Relaxed structures: F-43m GaP(100) on P4/nmm Bi2OS2(001)

2 cells of GaP(100) on 2 of Bi2OS2(001), with [001] along [110]; the film is strained by +2.8% and +2.8% in the plane and −2.6% along its normal. The learned potential PET-MAD placed the film on the substrate, for up to three pairs of terminations. DFT then relaxed up to 6 Å on each side of the interface, with the rest of the substrate held and the rest of the film rigid, and the same atoms of each slab alone.

The interface (16 Bi, 14 Ga, 8 O, 14 P and 16 S atoms), relaxed in r2SCAN+rVV10:
68
Lattice="3.9508 3.9508 0 -3.9508 3.9508 0 0 0 57.6" pbc="T T F"
S 0.004 1.98 6.889
S 0.004 5.93 6.889
Bi -1.984 3.952 7.232
Bi 1.967 3.952 7.232
S -1.975 3.952 9.718
S 1.976 3.952 9.718
Bi 0 1.975 11.052
Bi 0 5.926 11.052
O 0 0 12.307
O -1.975 1.975 12.307
O 1.975 1.975 12.307
O 0 3.951 12.307
Bi -1.975 3.951 13.562
Bi 1.975 3.951 13.562
S 0 1.975 14.913
S 0 5.926 14.913
Bi 0 1.975 17.417
Bi 0 5.926 17.417
S -1.975 3.951 17.778
S 1.975 3.951 17.778
S 0 1.975 20.756
S 0 5.926 20.756
Bi -1.975 3.951 21.117
Bi 1.975 3.951 21.117
S -1.975 3.951 23.621
S 1.975 3.951 23.621
Bi 0 1.975 24.972
Bi 0 5.926 24.972
O 0 0 26.227
O -1.975 1.975 26.227
O 1.975 1.975 26.227
O 0 3.951 26.227
Bi -1.975 3.951 27.482
Bi 1.975 3.951 27.482
S 0.001 1.978 28.765
S 0.004 5.932 28.953
Bi 0.04 1.619 31.239
Bi 0.036 5.745 31.535
S -1.686 3.511 31.977
S 1.798 3.505 31.953
Ga 0.057 3.442 34.027
P 0.06 1.261 34.547
P 0.06 5.616 34.599
Ga -1.937 5.433 35.936
Ga 2.056 5.434 35.936
P -1.908 3.458 37.27
P 2.027 3.458 37.269
Ga 0.06 3.46 38.599
Ga 0.059 7.406 38.59
P 0.059 1.482 39.918
P 0.059 5.433 39.918
Ga -1.916 5.433 41.241
Ga 2.035 5.433 41.241
P -1.916 3.457 42.564
P 2.035 3.457 42.564
Ga 0.059 3.457 43.886
Ga 0.059 7.408 43.886
P 0.059 1.482 45.209
P 0.059 5.433 45.209
Ga -1.916 5.436 46.529
Ga 2.037 5.437 46.531
P -1.917 3.463 47.848
P 2.036 3.459 47.844
Ga 0.062 3.465 49.194
Ga 0.058 7.415 49.196
P 0.265 1.491 50.608
P -0.151 5.441 50.605
Ga 2.034 5.441 50.723

The strained slab of F-43m GaP(100) alone (14 Ga and 14 P atoms), relaxed in r2SCAN+rVV10:
28
Lattice="3.9508 3.9508 0 -3.9508 3.9508 0 0 0 30.24" pbc="T T F"
Ga 0.059 3.461 6.895
P 0.06 1.278 7.059
P 0.06 5.643 7.057
Ga -1.915 5.436 8.479
Ga 2.034 5.436 8.478
P -1.921 3.46 9.825
P 2.042 3.461 9.825
Ga 0.06 3.46 11.146
Ga 0.06 7.41 11.152
P 0.06 1.484 12.473
P 0.06 5.435 12.473
Ga -1.916 5.435 13.796
Ga 2.035 5.435 13.796
P -1.916 3.46 15.118
P 2.035 3.46 15.118
Ga 0.06 3.46 16.441
Ga 0.06 7.411 16.441
P 0.06 1.484 17.764
P 0.06 5.435 17.764
Ga -1.916 5.439 19.084
Ga 2.037 5.439 19.086
P -1.917 3.465 20.402
P 2.037 3.462 20.399
Ga 0.063 3.468 21.748
Ga 0.059 7.418 21.751
P 0.266 1.493 23.163
P -0.151 5.444 23.16
Ga 2.034 5.444 23.278

The interface (16 Bi, 14 Ga, 8 O, 14 P and 16 S atoms), relaxed in r2SCAN+rVV10:
68
Lattice="3.9508 3.9508 0 -3.9508 3.9508 0 0 0 60.48" pbc="T T F"
S 0.004 1.98 7.455
S 0.004 5.93 7.455
Bi -1.984 3.952 7.798
Bi 1.967 3.952 7.798
S -1.975 3.952 10.284
S 1.976 3.952 10.284
Bi 0 1.975 11.618
Bi 0 5.926 11.618
O 0 0 12.873
O -1.975 1.975 12.873
O 1.975 1.975 12.873
O 0 3.951 12.873
Bi -1.975 3.951 14.128
Bi 1.975 3.951 14.128
S 0 1.975 15.48
S 0 5.926 15.48
Bi 0 1.975 17.983
Bi 0 5.926 17.983
S -1.975 3.951 18.345
S 1.975 3.951 18.345
S 0 1.975 21.322
S 0 5.926 21.322
Bi -1.975 3.951 21.683
Bi 1.975 3.951 21.683
S -1.975 3.951 24.187
S 1.975 3.951 24.187
Bi 0 1.975 25.539
Bi 0 5.926 25.539
O 0 0 26.793
O -1.975 1.975 26.793
O 1.975 1.975 26.793
O 0 3.951 26.793
Bi -1.975 3.951 28.048
Bi 1.975 3.951 28.048
S 0.036 5.905 29.36
S -0.038 1.985 29.539
Bi 0.37 5.287 31.741
Bi -0.583 2.051 32.079
S 2.612 3.264 32.372
S -1.357 4.081 34.326
P 2.601 4.186 34.311
Ga -3.279 3.837 35.58
Ga 0.584 3.824 35.579
P 0.613 1.864 36.91
P 0.646 5.816 36.901
Ga -1.347 1.883 38.241
Ga -1.343 5.841 38.213
P -1.343 3.866 39.551
P 2.607 3.855 39.557
Ga -3.318 3.858 40.877
Ga 0.632 3.858 40.877
P 0.632 1.882 42.199
P 0.633 5.833 42.199
Ga -1.343 1.882 43.522
Ga -1.343 5.833 43.522
P -1.343 3.858 44.845
P 2.608 3.858 44.845
Ga -3.318 3.858 46.167
Ga 0.632 3.858 46.167
P 0.632 1.883 47.501
P 0.631 5.834 47.469
Ga -1.374 1.886 48.808
Ga -1.314 5.838 48.805
P 2.605 3.861 50.149
P -1.35 3.864 50.152
Ga 0.63 3.368 51.377
Ga -3.323 4.354 51.383
P 0.586 1.889 53.053

The strained slab of F-43m GaP(100) alone (14 Ga and 14 P atoms), relaxed in r2SCAN+rVV10:
28
Lattice="3.9508 3.9508 0 -3.9508 3.9508 0 0 0 33.6" pbc="T T F"
P 2.628 3.817 7.263
Ga -3.814 3.859 8.93
Ga 1.168 3.86 8.93
P 0.649 1.883 10.163
P 0.656 5.834 10.163
Ga -1.323 1.9 11.512
Ga -1.323 5.812 11.506
P -1.323 3.857 12.842
P 2.628 3.855 12.829
Ga -3.298 3.857 14.158
Ga 0.652 3.857 14.158
P 0.652 1.881 15.481
P 0.653 5.832 15.481
Ga -1.323 1.881 16.803
Ga -1.323 5.832 16.803
P -1.323 3.857 18.126
P 2.628 3.857 18.126
Ga -3.298 3.857 19.449
Ga 0.652 3.857 19.449
P 0.652 1.882 20.782
P 0.651 5.833 20.751
Ga -1.354 1.885 22.089
Ga -1.294 5.837 22.086
P -1.33 3.863 23.433
P 2.625 3.86 23.431
Ga 0.65 3.367 24.658
Ga -3.303 4.354 24.664
P 0.606 1.888 26.334
